Relaxed structures: Fm-3m ScAs(100) on I41md NbAs(001)

4 cells of ScAs(100) on 5 of NbAs(001), with [01-1] along [2-10]; the film is strained by −0.2% and −0.2% in the plane and +0.3% along its normal. The learned potential PET-MAD placed the film on the substrate, for up to three pairs of terminations. DFT then relaxed up to 6 Å on each side of the interface, with the rest of the substrate held and the rest of the film rigid, and the same atoms of each slab alone.

The interface (40 As, 20 Nb and 20 Sc atoms), relaxed in r2SCAN+rVV10:
80
Lattice="3.4535 6.9071 0 -6.9071 3.4535 0 0 0 38.4" pbc="T T F"
As -1.729 1.72 7.688
As -5.183 5.173 7.688
As -1.729 5.173 7.688
As 1.724 5.173 7.688
As -1.729 8.627 7.688
Nb -3.453 3.447 8.613
Nb 0 3.447 8.613
Nb -3.453 6.901 8.613
Nb 0 6.901 8.613
Nb -3.453 10.354 8.613
As 0.001 1.72 10.612
As -3.453 5.173 10.612
As 0.001 5.173 10.612
As -3.453 8.627 10.612
As 0.001 8.627 10.612
Nb -5.179 3.448 11.585
Nb -1.725 3.448 11.585
Nb -5.179 6.902 11.585
Nb -1.725 6.902 11.585
Nb 1.728 6.902 11.585
As -3.452 3.449 13.53
As 0.02 3.438 13.542
As -3.458 6.906 13.536
As 0.007 6.9 13.536
As 3.436 6.914 13.542
Nb -1.73 1.738 14.525
Nb -1.717 5.134 14.477
Nb -5.175 5.161 14.525
Nb 1.728 5.176 14.545
Nb -1.734 8.672 14.477
As -1.726 6.903 16.304
As -1.649 3.437 16.513
As -5.256 3.463 16.513
As -5.2 6.834 16.507
As 1.749 6.973 16.507
Nb 0.001 1.723 17.449
Nb -3.36 5.158 17.37
Nb 0.033 5.289 17.399
Nb -3.484 8.518 17.399
Nb -0.091 8.649 17.37
As -1.726 6.905 19.166
As -3.452 3.451 19.575
As 1.728 5.178 19.583
Sc -0.923 4.207 19.889
Sc -4.427 6.093 19.882
Sc 0.976 7.716 19.883
Sc -2.528 9.604 19.888
As 0.001 1.725 19.974
Sc -3.452 3.453 22.542
As -0.868 4.339 22.538
Sc 1.728 5.179 22.538
As -4.292 6.048 22.529
As 0.841 7.764 22.529
As -2.583 9.473 22.538
Sc 0.002 1.726 22.607
Sc -1.725 6.906 22.592
As 0.001 1.726 25.271
As -3.452 3.453 25.271
Sc -0.862 4.316 25.271
As 1.728 5.179 25.271
Sc -4.316 6.043 25.271
As -1.726 6.906 25.271
Sc 0.865 7.77 25.271
Sc -2.589 9.496 25.271
Sc 0 1.728 28.012
Sc -3.454 3.455 28.012
As -0.865 4.318 27.99
Sc 1.727 5.182 28.012
As -4.319 6.045 27.99
Sc -1.727 6.908 28.012
As 0.861 7.772 27.99
As -2.592 9.498 27.99
Sc -0.867 4.322 30.63
Sc -4.321 6.048 30.63
Sc 0.86 7.775 30.63
Sc -2.594 9.502 30.63
As -0.001 1.729 30.813
As -3.454 3.456 30.813
As 1.726 5.182 30.813
As -1.727 6.909 30.813

The strained slab of Fm-3m ScAs(100) alone (20 As and 20 Sc atoms), relaxed in r2SCAN+rVV10:
40
Lattice="3.4535 6.9071 0 -6.9071 3.4535 0 0 0 25.6" pbc="T T F"
As 0 1.735 7.245
As -3.454 3.462 7.245
As 1.727 5.188 7.245
As -1.727 6.915 7.245
Sc -0.863 4.325 7.433
Sc -4.317 6.051 7.433
Sc 0.863 7.778 7.433
Sc -2.59 9.505 7.433
Sc 0.001 1.733 10.041
Sc -3.452 3.46 10.041
Sc 1.728 5.187 10.041
Sc -1.725 6.913 10.041
As -0.862 4.323 10.085
As -4.316 6.05 10.085
As 0.865 7.777 10.085
As -2.589 9.504 10.085
As 0.004 1.732 12.8
As -3.45 3.458 12.8
Sc -0.86 4.322 12.8
As 1.731 5.185 12.8
Sc -4.313 6.049 12.8
As -1.723 6.912 12.8
Sc 0.867 7.775 12.8
Sc -2.586 9.502 12.8
Sc 0.002 1.734 15.54
Sc -3.451 3.461 15.54
As -0.863 4.324 15.518
Sc 1.729 5.187 15.54
As -4.316 6.051 15.518
Sc -1.724 6.914 15.54
As 0.864 7.777 15.518
As -2.59 9.504 15.518
Sc -0.865 4.327 18.158
Sc -4.318 6.054 18.158
Sc 0.862 7.781 18.158
Sc -2.591 9.508 18.158
As 0.002 1.734 18.341
As -3.452 3.461 18.341
As 1.728 5.188 18.341
As -1.725 6.915 18.341
